Relaxed structures: Fm-3m Xe(100) on Fm-3m ScN(100)

1 cell of Xe(100) on 2 of ScN(100), with [01-1] along [001]; the film is strained by +4.0% and +4.0% in the plane and −4.8% along its normal. The learned potential PET-MAD placed the film on the substrate, for up to three pairs of terminations. DFT then relaxed up to 6 Å on each side of the interface, with the rest of the substrate held and the rest of the film rigid, and the same atoms of each slab alone.

The strained slab of Fm-3m Xe(100) alone (Xe6), relaxed in r2SCAN+rVV10:
6
Lattice="3.1844 3.1844 0 -3.1844 3.1844 0 0 0 28.8" pbc="T T F"
Xe 3.05 3.155 6.874
Xe -0.122 3.171 9.932
Xe 3.075 3.183 12.929
Xe -0.109 3.183 15.842
Xe 3.057 3.204 18.841
Xe -0.106 3.166 21.926
